Relaxed structures: Fm-3m Tl2PtCl6(111) on P-3m1 ZrSe2(0001)

1 cell of Tl2PtCl6(111) on 3 of ZrSe2(0001), with [10-1] along [1-100]; the film is strained by −4.1% and −4.1% in the plane and +3.2% along its normal. The learned potential PET-MAD placed the film on the substrate, for up to three pairs of terminations. DFT then relaxed up to 6 Å on each side of the interface, with the rest of the substrate held and the rest of the film rigid, and the same atoms of each slab alone.

The interface (24 Cl, 4 Pt, 24 Se, 8 Tl and 12 Zr atoms), relaxed in r2SCAN+rVV10:
72
Lattice="0 6.5747 0 -5.6939 -3.2873 0 0 0 60.48" pbc="T T F"
Se -5.692 1.095 7.766
Se -1.897 1.095 7.766
Se -3.795 4.383 7.766
Zr -3.801 -0.009 9.329
Zr -1.903 3.279 9.329
Zr -0.005 6.566 9.329
Se -1.899 -1.095 10.886
Se -3.797 2.193 10.886
Se -0.002 2.193 10.886
Se -3.796 -2.192 13.905
Se -1.898 1.096 13.905
Se 0 4.383 13.905
Zr -3.796 0 15.472
Zr 0 0 15.472
Zr -1.898 3.287 15.472
Se -1.898 -1.096 17.04
Se -3.796 2.192 17.04
Se 0 2.192 17.04
Se -3.796 -2.192 20.097
Se -1.898 1.096 20.097
Se 0 4.383 20.097
Zr -3.796 0 21.665
Zr 0 0 21.665
Zr -1.898 3.287 21.665
Se -1.898 -1.096 23.232
Se -3.796 2.192 23.232
Se 0 2.192 23.232
Se -3.793 -2.187 26.239
Se -5.693 1.091 26.239
Se -1.887 1.095 26.239
Zr -3.782 0.01 27.802
Zr -5.685 3.273 27.802
Zr -1.908 3.289 27.803
Se -5.689 -1.096 29.358
Se -3.791 2.191 29.359
Se -1.893 5.479 29.376
Cl -2.85 0.568 32.51
Cl -5.667 2.183 32.511
Cl -2.86 3.815 32.509
Tl -5.691 -1.1 32.664
Pt -3.791 2.189 33.868
Cl -4.718 0.574 35.262
Cl -1.927 2.195 35.26
Cl -4.725 3.802 35.26
Tl -1.892 5.478 35.361
Tl -3.788 2.193 38.161
Cl -3.759 -1.115 38.279
Cl -0.971 0.529 38.277
Cl -0.943 3.868 38.28
Pt -1.89 5.478 39.653
Cl -2.838 0.515 41.025
Cl -2.807 3.85 41.026
Cl -0.021 5.492 41.024
Tl -5.684 -1.095 41.145
Tl -1.89 5.48 43.938
Cl -4.739 -2.707 44.057
Cl -4.767 0.529 44.055
Cl -1.861 2.173 44.056
Pt -5.686 -1.096 45.43
Cl -3.817 -1.083 46.801
Cl -0.909 0.563 46.803
Cl -0.941 3.802 46.802
Tl -3.786 2.193 46.923
Tl -5.686 -1.095 49.738
Cl -2.851 0.57 49.901
Cl -5.659 2.191 49.909
Cl -2.851 3.812 49.906
Pt -3.783 2.189 51.289
Cl -1.9 2.19 52.642
Tl -1.883 5.477 52.646
Cl -4.715 0.56 52.655
Cl -4.716 3.814 52.656

The strained slab of Fm-3m Tl2PtCl6(111) alone (24 Cl, 4 Pt and 8 Tl atoms), relaxed in r2SCAN+rVV10:
36
Lattice="0 6.5747 0 -5.6939 -3.2873 0 0 0 33.6" pbc="T T F"
Cl -2.85 0.569 6.726
Cl -5.663 2.191 6.729
Cl -2.853 3.817 6.729
Tl -5.686 -1.095 6.796
Pt -3.788 2.192 8.083
Cl -4.72 0.571 9.466
Cl -1.918 2.192 9.466
Cl -4.723 3.808 9.468
Tl -1.89 5.478 9.594
Tl -3.783 2.193 12.42
Cl -3.754 -1.114 12.539
Cl -0.966 0.529 12.537
Cl -0.938 3.868 12.539
Pt -1.885 5.479 13.912
Cl -2.833 0.515 15.284
Cl -2.802 3.851 15.285
Cl -0.016 5.492 15.283
Tl -5.679 -1.094 15.405
Tl -1.885 5.48 18.197
Cl -4.734 -2.707 18.317
Cl -4.762 0.529 18.314
Cl -1.856 2.173 18.316
Pt -5.681 -1.096 19.689
Cl -3.812 -1.082 21.06
Cl -0.904 0.563 21.062
Cl -0.936 3.802 21.061
Tl -3.781 2.193 21.182
Tl -5.681 -1.095 23.998
Cl -2.846 0.57 24.16
Cl -5.654 2.191 24.169
Cl -2.846 3.813 24.165
Pt -3.779 2.189 25.548
Cl -4.71 0.561 26.915
Cl -1.895 2.19 26.901
Cl -4.711 3.815 26.916
Tl -1.878 5.477 26.905
